Relaxed structures from a DFT study of interstitial H near the interface of SiO2 on the polar faces of 4H-SiC

They can include metastable forms and reference structures, such as a clean host or a free molecule. Learned potentials proposed many of the starting structures, and made any amorphous part.

A periodic cell (C91H9O63Si120, charge +2, net moment 1 μB), relaxed in r2SCAN:
283
Lattice="11.0972 0 0 -0.4268 11.089 0 -0.8096 0.6209 25.9901" pbc="T T T"
C 4.056 4.631 0.502
C 4.925 1.63 0.643
C 3.166 7.62 0.623
C 7.954 1.036 0.733
C 0.966 5.297 0.722
C 6.153 6.859 0.697
C 8.27 9.022 0.698
C 10.844 0.108 0.757
C 1.879 2.379 0.754
C 10.006 3.046 0.78
C 7.027 3.885 0.775
C 9.178 6.062 0.811
C 0.177 8.284 0.799
C 5.298 9.811 0.78
C 2.311 10.555 0.752
Si 3.62 2.895 1.222
Si 2.748 5.849 1.158
Si 6.589 2.171 1.338
Si 5.733 5.126 1.284
Si 7.848 7.316 1.343
Si 4.872 8.079 1.323
Si 1.89 8.813 1.33
Si 7.028 10.316 1.26
Si 4.027 11.038 1.35
Si 1.452 0.657 1.366
Si 0.598 3.575 1.372
Si 8.732 4.312 1.382
Si -0.231 6.581 1.426
Si 9.976 9.495 1.366
Si 9.627 1.361 1.485
C 2.744 5.839 3.126
C 6.588 2.148 3.234
C 3.613 2.895 3.161
C 5.723 5.107 3.194
C 7.87 7.313 3.234
C 4.873 8.066 3.215
C 1.898 8.8 3.227
C 7.028 10.307 3.192
C 4.029 11.032 3.237
C 1.461 0.665 3.254
C 9.595 1.386 3.328
C 0.61 3.606 3.26
C 8.729 4.352 3.264
C -0.229 6.567 3.288
C 9.993 9.517 3.257
Si 6.165 0.426 3.849
Si 3.177 1.174 3.84
Si 5.303 3.383 3.831
Si 2.331 4.121 3.81
Si 7.432 5.59 3.847
Si 4.443 6.335 3.813
Si 1.488 7.067 3.841
Si 6.587 8.565 3.826
Si 3.6 9.302 3.849
Si 0.203 1.893 3.909
Si 8.292 2.629 3.882
Si 10.438 4.84 3.884
Si 9.575 7.8 3.878
Si 0.613 10.023 3.864
Si 8.72 10.749 3.888
C 5.305 3.378 5.745
C 2.329 4.121 5.737
C 4.449 6.335 5.732
C 6.588 8.559 5.74
C 6.164 0.418 5.756
C 3.177 1.169 5.752
C 0.193 1.895 5.796
C 8.29 2.631 5.777
C 10.433 4.846 5.777
C 7.437 5.591 5.754
C 1.481 7.069 5.751
C 9.578 7.804 5.773
C 3.601 9.299 5.752
C 0.616 10.027 5.768
C 8.719 10.758 5.782
Si 1.476 0.665 6.385
Si 9.575 1.4 6.383
Si 6.579 2.141 6.371
Si 3.602 2.888 6.367
Si 0.626 3.623 6.38
Si 8.721 4.358 6.37
Si 5.726 5.103 6.356
Si 2.753 5.84 6.367
Si -0.229 6.574 6.37
Si 7.864 7.32 6.36
Si 4.878 8.063 6.353
Si 1.901 8.795 6.371
Si 10.006 9.531 6.381
Si 7.009 10.275 6.378
Si 4.029 11.022 6.369
C 1.474 0.669 8.287
C 9.573 1.405 8.282
C 6.577 2.137 8.281
C 3.601 2.883 8.277
C 0.624 3.624 8.284
C 8.724 4.357 8.272
C 5.728 5.102 8.266
C 2.75 5.84 8.276
C -0.231 6.576 8.271
C 7.865 7.322 8.262
C 4.878 8.064 8.259
C 1.9 8.795 8.272
C 10.006 9.537 8.277
C 7.007 10.277 8.281
C 4.027 11.019 8.278
Si 7.867 0.911 8.895
Si 4.867 1.648 8.912
Si 1.901 2.397 8.912
Si 10.015 3.127 8.885
Si 7.01 3.864 8.863
Si 4.019 4.604 8.893
Si 1.048 5.346 8.906
Si 9.152 6.089 8.861
Si 6.152 6.836 8.869
Si 3.179 7.566 8.899
Si 0.193 8.303 8.886
Si 8.294 9.049 8.88
Si 5.299 9.783 8.902
Si 2.324 10.52 8.899
Si -0.665 11.265 8.887
C 7.871 0.914 10.817
C 1.902 2.406 10.827
C 10.019 3.122 10.816
C 7.011 3.858 10.771
C 4.015 4.602 10.811
C 1.048 5.343 10.821
C 9.147 6.086 10.769
C 6.151 6.838 10.776
C 3.183 7.569 10.816
C 0.187 8.3 10.78
C 8.294 9.057 10.789
C 5.299 9.785 10.817
C 2.319 10.523 10.796
C -0.663 11.268 10.792
C 4.858 1.644 10.853
Si 8.727 4.356 11.317
Si 5.725 5.104 11.329
Si 7.863 7.331 11.338
Si 1.475 0.674 11.405
Si 9.591 1.393 11.401
Si 6.571 2.135 11.388
Si 2.754 5.852 11.446
Si -0.237 6.576 11.394
Si 1.89 8.803 11.411
Si 10.015 9.538 11.387
Si 7.003 10.273 11.428
Si 3.591 2.896 11.492
Si 0.628 3.626 11.466
Si 4.881 8.07 11.453
Si 4.006 10.989 11.469
C 5.739 5.098 13.227
C 1.472 0.68 13.264
C 6.566 2.127 13.346
C 8.717 4.342 13.311
C -0.259 6.562 13.271
C 7.878 7.326 13.266
C 1.872 8.808 13.289
C 10.014 9.546 13.259
C 7.007 10.28 13.322
C 9.601 1.394 13.424
C 0.608 3.623 13.394
C 2.771 5.866 13.358
C 4.9 8.067 13.402
C 3.999 10.971 13.396
C 3.601 2.916 13.469
Si 7.435 5.608 13.546
Si 8.28 2.605 13.635
Si 9.612 7.816 13.849
Si 4.503 6.332 13.93
Si 1.431 7.099 13.899
Si 0.615 10.049 13.894
Si 8.722 10.723 13.934
Si 6.13 0.38 13.969
Si 3.158 1.14 13.975
Si 0.253 1.881 14.006
Si 5.345 3.414 13.963
Si 2.282 4.192 14.05
Si 10.425 4.878 13.986
Si 6.619 8.559 13.976
Si 3.535 9.221 14.043
H 1.254 7.151 15.346
O 4.816 6.161 15.535
O 9.511 7.937 15.47
O 0.656 10.215 15.535
O 6.054 0.452 15.572
O 2.951 1.02 15.599
O 5.642 3.673 15.562
O 6.976 8.56 15.591
O 8.725 10.506 15.561
O 0.431 1.662 15.654
O 2.031 4.463 15.654
O 3.315 8.933 15.65
C 10.128 4.958 15.789
Si 1.528 0.538 16.244
Si 8.472 9.001 16.152
H 9.429 4.303 16.301
H -0.505 5.681 16.449
Si 5.223 4.927 16.527
Si 2.428 5.112 17.105
O 2.469 6.729 17.075
Si 3.081 8.239 17.127
Si 6.239 0.743 17.151
H 10.452 1.816 17.181
O 7.484 1.767 17.279
O 3.912 4.529 17.368
O 4.908 1.462 17.736
O 6.299 5.308 17.651
O 8.762 8.946 17.705
O 4.552 8.177 17.773
O 6.097 10.388 17.835
O 1.224 11.495 17.834
O 10.022 1.519 17.991
O 2.08 9.094 18.061
O 1.528 4.566 18.323
Si 8.602 2.143 18.401
O 8.708 3.77 18.495
Si 5.588 9.061 18.635
O 8.963 6.472 18.68
Si 8.399 7.972 18.951
O 6.785 8.052 19.03
Si 1.477 10.313 18.957
Si 4.577 2.214 19.146
O 3.017 2.605 19.27
Si 5.904 5.043 19.259
O 5.522 3.482 19.382
Si 8.718 5.069 19.478
O 0.059 10.006 19.648
Si 1.9 3.694 19.666
H 4.836 5.927 19.712
O 8.124 1.442 19.774
O 4.86 9.558 19.967
O 7.247 5.239 20.135
O 0.545 2.981 20.189
O 2.515 10.663 20.165
O 4.985 1.156 20.283
O 9.052 8.573 20.279
O 9.827 4.853 20.617
Si 4.066 10.762 20.675
Si 10.089 9.687 20.825
O 2.443 4.656 20.876
Si 8.656 1.16 21.278
Si -0.502 3.587 21.289
O 9.239 10.98 21.293
O 9.521 2.469 21.704
O 1.047 6.698 21.748
O -0.23 9.028 22.079
O 7.345 0.93 22.215
Si 1.653 5.251 22.175
O 4.524 10.66 22.221
O 0.417 4.21 22.488
Si 0.192 7.634 22.759
Si 5.62 11.519 23.075
O 9.962 6.792 23.198
O 2.53 5.516 23.507
O 5.211 1.565 23.83
O 1.139 7.911 24.049
O 8.826 4.459 24.096
O 4.104 3.698 24.221
O 9.755 2.029 24.308
O 5.082 5.984 24.312
O 3.935 8.178 24.266
O 6.678 8.24 24.276
O 2.385 10.114 24.329
O 8.705 10.37 24.328
O 6.155 10.649 24.313
O -0.007 11.234 24.327
O 2.612 1.584 24.364
Si 9.585 5.875 24.468
Si 3.678 5.175 24.602
Si 4.067 2.202 24.745
Si 5.32 7.509 24.814
Si 2.439 8.558 24.759
Si 7.314 9.664 24.831
Si 1.493 11.316 24.894
Si 9.626 11.623 24.878
Si 8.79 3.119 25.038
O 7.438 2.136 25.325
O -0.099 5.658 25.284
O 8.546 6.763 25.354
H 0.988 3.012 25.648
H 6.25 4.495 25.67
H -0.654 8.857 25.693
H 4.457 10.441 25.677

A periodic cell (C91H9O63Si120, charge -1), relaxed in r2SCAN:
283
Lattice="11.0972 0 0 -0.4268 11.089 0 -0.8096 0.6209 25.9901" pbc="T T T"
C 4.034 4.641 0.508
C 3.146 7.63 0.632
C 7.937 1.047 0.743
C 4.91 1.64 0.651
C 0.947 5.306 0.732
C 6.133 6.867 0.704
C 8.251 9.033 0.704
C 10.826 0.117 0.766
C 1.861 2.388 0.763
C 9.99 3.056 0.79
C 7.009 3.895 0.781
C 9.16 6.072 0.815
C 0.158 8.294 0.807
C 5.281 9.821 0.786
C 2.294 10.566 0.761
Si 3.602 2.904 1.238
Si 2.729 5.858 1.177
Si 5.712 5.135 1.297
Si 4.853 8.089 1.337
Si 1.871 8.823 1.346
Si 7.01 10.326 1.277
Si 1.434 0.666 1.383
Si 6.572 2.181 1.355
Si 0.581 3.584 1.39
Si 8.714 4.323 1.394
Si -0.25 6.59 1.44
Si 7.829 7.326 1.354
Si 9.958 9.505 1.381
Si 4.011 11.048 1.365
Si 9.609 1.371 1.501
C 2.725 5.847 3.133
C 6.571 2.156 3.242
C 3.595 2.903 3.167
C 5.704 5.115 3.199
C 7.851 7.322 3.238
C 4.854 8.075 3.222
C 1.88 8.809 3.235
C 7.011 10.316 3.199
C 4.012 11.04 3.244
C 1.443 0.673 3.263
C 9.577 1.393 3.336
C 0.592 3.613 3.268
C 8.711 4.361 3.268
C -0.248 6.575 3.293
C 9.974 9.525 3.263
Si 2.313 4.128 3.832
Si 4.424 6.343 3.832
Si 6.569 8.574 3.845
Si 6.147 0.435 3.869
Si 3.16 1.182 3.86
Si 0.185 1.9 3.93
Si 8.274 2.638 3.902
Si 5.285 3.391 3.85
Si 10.419 4.848 3.904
Si 7.413 5.598 3.865
Si 1.469 7.075 3.859
Si 9.556 7.808 3.896
Si 3.582 9.31 3.87
Si 0.594 10.03 3.884
Si 8.703 10.758 3.909
C 5.288 3.384 5.75
C 2.312 4.126 5.745
C 4.429 6.343 5.736
C 6.568 8.567 5.744
C 6.147 0.424 5.761
C 3.159 1.175 5.758
C 0.175 1.901 5.803
C 8.273 2.638 5.783
C 10.415 4.852 5.783
C 7.417 5.598 5.757
C 1.463 7.075 5.755
C 9.559 7.81 5.777
C 3.582 9.307 5.762
C 0.596 10.032 5.775
C 8.702 10.764 5.791
Si 1.458 0.67 6.409
Si 9.556 1.407 6.412
Si 6.562 2.147 6.397
Si 3.587 2.893 6.393
Si 0.607 3.63 6.407
Si 8.701 4.366 6.399
Si 5.707 5.111 6.38
Si 2.733 5.846 6.391
Si -0.248 6.58 6.393
Si 7.843 7.327 6.383
Si 4.86 8.069 6.378
Si 1.88 8.8 6.397
Si 9.987 9.535 6.409
Si 6.992 10.283 6.405
Si 4.013 11.03 6.397
C 1.456 0.67 8.29
C 9.556 1.41 8.289
C 6.561 2.141 8.28
C 3.587 2.885 8.284
C 0.604 3.629 8.29
C 8.702 4.366 8.276
C 5.705 5.109 8.264
C 2.727 5.845 8.28
C -0.251 6.581 8.271
C 7.842 7.331 8.26
C 4.86 8.069 8.265
C 1.878 8.798 8.282
C 9.988 9.538 8.288
C 6.992 10.286 8.289
C 4.012 11.027 8.288
Si 7.85 0.924 8.933
Si 1.884 2.399 8.932
Si 9.991 3.134 8.924
Si 6.983 3.868 8.893
Si 3.999 4.609 8.918
Si 1.022 5.351 8.931
Si 9.129 6.103 8.889
Si 6.136 6.838 8.902
Si 3.162 7.569 8.922
Si 0.17 8.298 8.921
Si 8.273 9.052 8.914
Si 5.285 9.789 8.926
Si 2.309 10.523 8.921
Si -0.685 11.269 8.918
Si 4.863 1.658 8.954
C 7.859 0.927 10.83
C 1.886 2.399 10.823
C 9.986 3.14 10.817
C 6.971 3.864 10.757
C 3.99 4.607 10.803
C 1.019 5.344 10.829
C 9.121 6.109 10.754
C 6.131 6.839 10.784
C 3.166 7.569 10.818
C 0.167 8.285 10.81
C 8.272 9.055 10.797
C 5.288 9.79 10.82
C 2.309 10.519 10.801
C -0.683 11.271 10.797
C 4.869 1.656 10.877
Si 1.457 0.667 11.413
Si 8.664 4.393 11.353
Si 5.704 5.103 11.388
Si 7.838 7.322 11.411
Si 1.875 8.795 11.431
Si 9.991 9.539 11.409
Si 6.997 10.288 11.444
Si 9.571 1.415 11.466
Si 6.599 2.166 11.496
Si 3.58 2.9 11.505
Si 0.599 3.617 11.477
Si 2.729 5.846 11.457
Si -0.285 6.549 11.453
Si 4.872 8.07 11.47
Si 4.005 11.002 11.482
C 8.613 4.436 13.157
C 5.69 5.101 13.218
C 1.476 0.651 13.262
C 2.732 5.864 13.343
C 7.834 7.324 13.282
C 1.86 8.788 13.299
C 9.999 9.533 13.272
C 7.001 10.299 13.322
C 9.604 1.412 13.386
C 6.638 2.171 13.425
C 3.581 2.908 13.446
C 0.601 3.595 13.383
C -0.311 6.503 13.364
C 4.883 8.075 13.394
C 4.008 10.983 13.39
Si 7.343 5.614 13.921
Si 4.474 6.318 13.928
Si 1.397 7.068 13.923
Si 9.548 7.792 13.869
Si 0.603 10.025 13.893
Si 8.721 10.765 13.916
Si 6.153 0.434 13.968
Si 3.16 1.144 13.954
Si 0.237 1.846 13.983
Si 8.439 2.79 14.004
Si 5.34 3.419 13.981
Si 2.271 4.187 14.047
Si 10.268 4.706 13.963
Si 6.617 8.57 13.973
Si 3.538 9.228 14.033
C 9.46 3.728 15.427
H 1.276 7.152 15.373
O 7.113 5.575 15.539
O 4.668 6.201 15.535
O 9.487 7.954 15.492
O 0.676 10.181 15.539
O 6.038 0.385 15.58
O 2.966 1.007 15.584
O 0.436 1.605 15.641
O 5.506 3.602 15.583
O 6.95 8.642 15.602
O 8.735 10.546 15.554
O 2.078 4.469 15.658
O 3.331 8.985 15.652
H 8.759 4.378 15.95
Si 8.457 9.042 16.135
Si 1.549 0.516 16.217
H 10.091 3.238 16.156
Si 5.623 5.079 16.398
Si 6.202 0.726 17.134
H 10.328 1.509 17.117
Si 2.62 5.144 17.06
O 2.492 6.769 17.087
Si 3.119 8.254 17.105
O 7.402 1.795 17.295
O 4.103 4.633 17.334
O 4.83 1.344 17.739
O 8.769 9.005 17.696
O 4.586 8.226 17.769
O 1.227 11.499 17.82
O 6.154 10.413 17.867
O 9.942 1.394 17.994
O 2.128 9.111 18.071
O 1.67 4.622 18.285
Si 8.567 2.141 18.359
O 8.775 3.755 18.419
O 9.019 6.495 18.609
Si 5.628 9.083 18.633
Si 5.805 5.047 18.786
Si 8.432 7.981 18.9
Si 1.515 10.331 18.936
O 6.822 8.073 19.03
Si 4.58 2.226 19.088
O 5.554 3.471 19.208
O 3.021 2.607 19.308
Si 8.65 5.082 19.351
H 4.812 5.944 19.403
Si 1.935 3.754 19.619
O 0.109 10.027 19.67
O 8.101 1.517 19.784
O 7.126 5.286 19.786
O 4.911 9.594 19.978
O 0.519 3.112 20.108
O 9.104 8.553 20.246
O 2.55 10.698 20.151
O 5.013 1.215 20.283
O 9.655 4.859 20.609
Si 4.104 10.812 20.643
Si -1.001 9.697 20.794
O 2.449 4.679 20.888
Si -0.55 3.649 21.215
Si 8.664 1.187 21.253
O 9.211 10.974 21.252
O 9.58 2.454 21.698
O 1.046 6.74 21.749
O -0.257 9.058 22.093
O 7.371 0.966 22.236
Si 1.632 5.275 22.152
O 4.534 10.707 22.209
O 0.36 4.274 22.433
Si 0.175 7.662 22.754
Si 5.628 11.554 23.063
O 9.952 6.81 23.206
O 2.487 5.515 23.516
O 5.214 1.587 23.844
O 8.809 4.473 24.109
O 1.115 7.931 24.057
O 4.081 3.711 24.232
O 9.742 2.043 24.322
O 5.048 5.999 24.317
O 3.912 8.193 24.276
O 6.652 8.255 24.288
O 2.367 10.125 24.342
O 8.692 10.38 24.341
O 6.146 10.668 24.305
O -0.021 11.252 24.34
O 2.606 1.59 24.373
Si 9.574 5.889 24.471
Si 3.643 5.186 24.604
Si 4.06 2.213 24.754
Si 5.295 7.521 24.824
Si 2.416 8.569 24.771
Si 7.293 9.681 24.838
Si 1.479 11.329 24.908
Si 9.61 11.636 24.89
Si 8.777 3.132 25.05
O 7.425 2.149 25.335
O -0.114 5.668 25.292
O 8.534 6.777 25.357
H 0.969 3.021 25.658
H 6.229 4.503 25.677
H -0.672 8.867 25.702
H 4.443 10.453 25.683

A periodic cell (C91H9O63Si120, charge +2, net moment 1 μB), relaxed in HSE06:
283
Lattice="11.0972 0 0 -0.4268 11.089 0 -0.8096 0.6209 25.9901" pbc="T T T"
C 4.053 4.632 0.516
C 3.161 7.622 0.641
C 7.957 1.045 0.749
C 4.928 1.632 0.662
C 0.962 5.298 0.737
C 6.149 6.861 0.718
C 8.266 9.03 0.718
C 10.843 0.113 0.783
C 1.88 2.38 0.777
C 10.006 3.049 0.808
C 7.026 3.888 0.796
C 9.178 6.065 0.82
C 0.175 8.288 0.822
C 5.299 9.814 0.797
C 2.311 10.559 0.775
Si 3.622 2.897 1.24
Si 2.745 5.85 1.177
Si 5.729 5.128 1.301
Si 4.869 8.083 1.339
Si 7.028 10.325 1.281
Si 1.452 0.66 1.389
Si 6.589 2.174 1.361
Si 0.599 3.577 1.396
Si 8.73 4.317 1.402
Si -0.233 6.582 1.447
Si 7.847 7.319 1.357
Si 1.888 8.816 1.351
Si 9.973 9.499 1.386
Si 4.028 11.041 1.368
Si 9.626 1.363 1.51
C 2.743 5.84 3.139
C 3.613 2.897 3.175
C 5.721 5.109 3.209
C 7.869 7.315 3.247
C 4.871 8.069 3.23
C 1.897 8.802 3.244
C 7.027 10.31 3.208
C 1.46 0.667 3.273
C 6.587 2.15 3.253
C 0.61 3.607 3.279
C 8.728 4.355 3.281
C -0.23 6.568 3.305
C 9.991 9.519 3.274
C 4.029 11.034 3.252
C 9.594 1.387 3.35
Si 5.302 3.385 3.844
Si 2.331 4.123 3.824
Si 4.441 6.337 3.825
Si 6.586 8.568 3.837
Si 6.164 0.428 3.863
Si 3.177 1.177 3.853
Si 0.203 1.894 3.925
Si 8.291 2.632 3.896
Si 10.437 4.841 3.898
Si 7.43 5.592 3.858
Si 1.488 7.069 3.853
Si 9.574 7.801 3.891
Si 3.599 9.304 3.862
Si 0.611 10.024 3.878
Si 8.719 10.751 3.904
C 2.329 4.121 5.746
C 4.448 6.337 5.74
C 6.586 8.56 5.747
C 6.163 0.419 5.765
C 3.176 1.17 5.761
C 0.192 1.896 5.808
C 8.289 2.632 5.788
C 5.304 3.379 5.754
C 10.432 4.846 5.788
C 7.435 5.592 5.763
C 1.481 7.069 5.759
C 9.577 7.804 5.782
C 3.6 9.3 5.761
C 0.614 10.027 5.778
C 8.718 10.759 5.794
Si 1.475 0.665 6.391
Si 9.574 1.401 6.39
Si 6.577 2.142 6.378
Si 3.601 2.888 6.373
Si 0.625 3.624 6.387
Si 8.72 4.359 6.377
Si 5.724 5.104 6.361
Si 2.752 5.841 6.373
Si -0.23 6.575 6.375
Si 7.862 7.321 6.364
Si 4.876 8.064 6.357
Si 1.9 8.795 6.377
Si 10.005 9.531 6.387
Si 7.007 10.276 6.384
Si 4.028 11.023 6.375
C 1.473 0.668 8.29
C 9.572 1.405 8.286
C 6.575 2.136 8.284
C 3.6 2.882 8.278
C 0.623 3.624 8.288
C 8.723 4.357 8.275
C 5.726 5.102 8.268
C 2.749 5.84 8.277
C -0.232 6.575 8.273
C 7.863 7.322 8.263
C 4.876 8.064 8.259
C 1.898 8.794 8.274
C 10.005 9.536 8.279
C 7.006 10.278 8.283
C 4.026 11.018 8.28
Si 7.866 0.911 8.895
Si 4.866 1.647 8.912
Si 1.901 2.396 8.911
Si 10.014 3.126 8.886
Si 7.009 3.864 8.862
Si 4.016 4.602 8.891
Si 1.047 5.345 8.905
Si 9.151 6.089 8.858
Si 6.15 6.836 8.866
Si 3.179 7.565 8.898
Si 0.192 8.302 8.885
Si 8.293 9.05 8.878
Si 5.298 9.783 8.901
Si 2.324 10.519 8.898
Si -0.665 11.264 8.886
C 7.87 0.914 10.813
C 4.857 1.642 10.848
C 1.902 2.402 10.821
C 10.018 3.121 10.814
C 7.011 3.857 10.766
C 4.011 4.599 10.802
C 1.047 5.34 10.817
C 9.145 6.087 10.761
C 6.149 6.838 10.769
C 3.182 7.567 10.81
C 0.187 8.296 10.777
C 8.293 9.058 10.781
C 5.298 9.784 10.813
C 2.319 10.52 10.792
C -0.664 11.266 10.787
Si 8.728 4.358 11.306
Si 5.72 5.102 11.313
Si 7.862 7.333 11.323
Si 1.475 0.671 11.394
Si 9.591 1.39 11.395
Si 6.57 2.135 11.381
Si 2.753 5.85 11.437
Si -0.24 6.572 11.388
Si 4.879 8.069 11.444
Si 1.889 8.799 11.403
Si 10.015 9.536 11.376
Si 7.002 10.274 11.418
Si 3.591 2.893 11.484
Si 0.63 3.621 11.459
Si 4.006 10.987 11.464
C 1.472 0.674 13.25
C 5.735 5.095 13.206
C 7.875 7.324 13.246
C 10.014 9.542 13.246
C 6.569 2.127 13.335
C 8.716 4.349 13.3
C 2.772 5.863 13.343
C -0.264 6.551 13.264
C 1.871 8.801 13.278
C 7.005 10.279 13.31
C 9.599 1.393 13.412
C 0.613 3.613 13.38
C 4.899 8.065 13.387
C 3.999 10.968 13.389
C 3.603 2.912 13.453
Si 7.429 5.607 13.5
Si 8.281 2.609 13.616
Si 9.609 7.812 13.828
Si 5.346 3.415 13.946
Si 4.503 6.33 13.913
Si 1.429 7.091 13.889
Si 0.616 10.044 13.877
Si 8.721 10.717 13.918
Si 6.13 0.382 13.96
Si 3.155 1.137 13.96
Si 0.253 1.872 13.989
Si 2.288 4.188 14.033
Si 10.438 4.858 13.979
Si 6.618 8.558 13.955
Si 3.533 9.217 14.033
H 1.252 7.135 15.336
O 9.499 7.916 15.447
O 5.641 3.679 15.54
O 4.827 6.159 15.512
O 0.657 10.209 15.514
O 8.729 10.489 15.541
O 6.063 0.463 15.562
O 2.941 1.021 15.581
O 0.422 1.645 15.636
O 2.056 4.46 15.637
O 6.976 8.554 15.566
O 3.316 8.931 15.638
C 10.204 4.82 15.791
Si 8.47 8.987 16.128
Si 1.525 0.529 16.226
H 9.571 5.532 16.311
H -0.404 4.104 16.437
Si 5.227 4.929 16.508
O 2.477 6.734 17.049
Si 6.234 0.749 17.143
H 10.379 1.728 17.091
Si 2.437 5.122 17.085
Si 3.078 8.244 17.116
O 7.478 1.766 17.285
O 3.919 4.543 17.353
O 6.3 5.304 17.635
O 4.904 1.47 17.723
O 8.755 8.923 17.678
O 4.541 8.196 17.774
O 6.081 10.395 17.827
O 1.22 11.477 17.814
O 10.017 1.534 17.961
O 2.068 9.084 18.049
O 1.541 4.579 18.304
Si 8.604 2.153 18.391
O 8.707 3.775 18.491
Si 5.584 9.072 18.634
O 8.952 6.468 18.685
Si 8.393 7.971 18.939
Si 1.476 10.305 18.946
O 6.782 8.065 19.021
Si 4.568 2.22 19.131
Si 5.896 5.043 19.24
O 3.011 2.616 19.257
O 5.51 3.486 19.369
Si 8.706 5.064 19.479
Si 1.902 3.711 19.651
H 4.83 5.932 19.689
O 0.068 10.008 19.655
O 8.153 1.457 19.774
O 4.873 9.568 19.972
O 7.232 5.236 20.124
O 2.523 10.655 20.143
O 0.544 3.006 20.167
O 4.972 1.163 20.265
O 9.054 8.58 20.255
O 9.803 4.84 20.626
Si 4.067 10.77 20.667
Si 10.09 9.68 20.822
O 2.445 4.667 20.863
Si 8.668 1.159 21.277
Si -0.498 3.586 21.281
O 9.235 10.967 21.292
O 9.553 2.45 21.712
O 1.053 6.693 21.763
O -0.242 9.007 22.075
O 7.35 0.939 22.207
Si 1.662 5.246 22.172
O 4.525 10.685 22.213
O 0.429 4.204 22.473
Si 0.195 7.627 22.77
Si 5.626 11.53 23.07
O 9.974 6.782 23.225
O 2.539 5.495 23.507
O 5.22 1.567 23.842
O 8.826 4.46 24.133
O 1.145 7.914 24.053
O 4.119 3.699 24.247
O 9.744 2.03 24.337
O 5.075 5.993 24.333
O 3.931 8.185 24.291
O 6.673 8.246 24.309
O 6.164 10.652 24.301
O 2.623 1.583 24.388
O 2.375 10.116 24.354
O 8.709 10.373 24.363
O -0.007 11.252 24.356
Si 9.587 5.874 24.496
Si 3.679 5.173 24.615
Si 4.077 2.202 24.762
Si 5.313 7.515 24.837
Si 2.435 8.562 24.778
Si 7.31 9.673 24.849
Si 1.494 11.323 24.919
Si 9.625 11.629 24.907
Si 8.788 3.12 25.07
O -0.103 5.663 25.319
O 7.439 2.142 25.366
O 8.553 6.762 25.381
H 0.988 3.01 25.672
H 6.247 4.497 25.692
H -0.656 8.862 25.717
H 4.462 10.445 25.694
